Relaxed point defects in Zr4TaN4 (I4/m)

Each is one defect in a periodic cell, named by the atoms that it adds and removes. Nearby atoms may have rearranged, and its site needn't be the most stable one. Unless it was free, the lattice is the bulk crystal's, which may come from another functional.

O in place of one N atom (N31OTa8Zr32), relaxed in r2SCAN:
72
Lattice="-7.0862 7.0862 0 7.0862 0 9.2768 14.1725 14.1725 18.5535" pbc="T T T"
N -1.436 4.24 2.316
Zr -4.95 7.789 2.326
Zr 1.414 2.845 4.638
N 0.695 4.991 4.636
N -2.091 6.402 4.639
Zr -2.842 8.503 4.642
N 4.237 1.445 6.954
Ta 3.555 3.548 6.97
Zr 0.705 4.959 6.954
N 2.856 5.641 6.952
Zr 2.137 7.789 6.953
Zr -0.695 9.222 6.96
N -1.436 11.326 6.964
N 6.404 2.092 9.278
Zr 5.61 4.21 9.278
Zr 2.85 5.692 9.278
N 5.016 6.396 9.278
N 2.092 7.786 9.278
Zr 4.246 8.497 9.278
Zr 1.438 9.892 9.278
O 0.69 12.054 9.278
N 8.534 2.855 11.591
Zr 7.786 4.965 11.632
Zr 4.962 6.389 11.594
N 4.238 8.537 11.602
Zr 6.39 9.221 11.604
Ta 3.539 10.633 11.588
N 5.644 11.322 11.598
N 2.847 12.727 11.589
Zr 2.128 14.874 11.589
Zr 9.936 5.677 13.913
Ta 7.091 7.088 13.911
N 9.188 7.779 13.913
N 6.396 9.182 13.919
Zr 8.501 9.931 13.918
Zr 5.676 11.33 13.918
N 7.781 12.077 13.92
N 4.995 13.488 13.917
Ta 7.091 14.174 13.922
Zr 4.244 15.589 13.914
Zr 12.048 6.389 16.238
N 11.324 8.537 16.231
N 8.534 9.942 16.242
Ta 10.625 10.633 16.245
Zr 7.786 12.052 16.201
N 9.933 12.727 16.243
Zr 9.214 14.874 16.243
Zr 6.39 16.307 16.228
N 5.644 18.409 16.235
Ta 14.156 7.154 18.555
N 13.491 9.184 18.555
Zr 12.772 11.313 18.555
Zr 9.984 12.759 18.555
N 12.089 13.476 18.555
Ta 14.165 14.173 18.555
N 9.174 14.853 18.555
Zr 11.324 15.584 18.555
Zr 8.515 17.027 18.555
N 7.78 19.171 18.555
N 15.628 9.946 20.876
Zr 14.878 12.045 20.879
Zr 12.036 13.469 20.878
N 11.323 15.617 20.879
Zr 13.478 16.308 20.873
Ta 10.642 17.72 20.863
N 9.942 19.813 20.881
Zr 17.023 12.763 23.196
N 16.274 14.865 23.196
N 13.482 16.268 23.191
Zr 12.762 18.416 23.192
Zr 19.123 13.469 25.509
N 15.628 17.032 25.51

One N vacancy (N31Ta8Zr32), relaxed in r2SCAN:
71
Lattice="-7.0862 7.0862 0 7.0862 0 9.2768 14.1725 14.1725 18.5535" pbc="T T T"
N -1.443 4.235 2.324
Zr -4.948 7.782 2.323
Zr 1.407 2.83 4.644
N 0.687 4.98 4.646
N -2.094 6.397 4.642
Ta 0.001 7.08 4.635
Zr -2.844 8.491 4.645
N 4.228 1.447 6.959
Ta 3.546 3.537 6.967
Zr 0.7 4.959 6.96
N 2.866 5.63 6.957
Zr 2.138 7.782 6.954
Zr -0.693 9.237 6.968
N -1.443 11.321 6.952
N 6.394 2.059 9.277
Zr 5.72 4.256 9.277
Zr 2.861 5.664 9.277
N 5.015 6.394 9.277
Ta 0.005 7.084 9.277
N 2.094 7.744 9.277
Zr 4.252 8.485 9.277
Zr 1.44 9.853 9.277
N 8.545 2.828 11.614
Zr 7.819 4.927 11.641
Zr 4.981 6.375 11.586
N 4.231 8.536 11.611
Zr 6.376 9.225 11.611
Ta 3.52 10.634 11.574
N 5.629 11.322 11.596
N 2.851 12.73 11.604
Zr 2.104 14.867 11.58
Zr 9.928 5.672 13.916
N 9.184 7.771 13.912
N 6.39 9.177 13.923
Zr 8.493 9.916 13.91
Zr 5.671 11.331 13.914
N 7.773 12.066 13.908
N 4.992 13.483 13.911
Ta 7.087 14.166 13.918
Zr 4.242 15.577 13.909
Zr 12.067 6.375 16.244
N 11.317 8.536 16.219
N 8.545 9.914 16.216
Zr 7.819 12.013 16.189
N 9.937 12.73 16.226
Zr 9.191 14.867 16.25
Zr 6.376 16.311 16.22
N 5.629 18.408 16.234
Ta 10.606 10.634 16.256
Ta 14.14 7.205 18.554
N 13.469 9.209 18.554
Zr 12.756 11.333 18.554
Zr 9.916 12.761 18.554
N 12.066 13.493 18.554
N 9.175 14.871 18.554
Zr 11.319 15.597 18.554
Zr 8.487 17.023 18.554
N 7.772 19.175 18.554
N 15.624 9.947 20.88
Zr 14.873 12.046 20.87
Zr 12.013 13.467 20.868
N 11.314 15.619 20.871
Zr 13.48 16.323 20.862
Ta 10.632 17.71 20.863
N 9.952 19.803 20.873
Zr 17.014 12.759 23.191
N 16.27 14.857 23.195
N 13.476 16.263 23.184
Zr 12.757 18.418 23.193
Zr 19.1 13.467 25.516
N 15.624 17.033 25.504
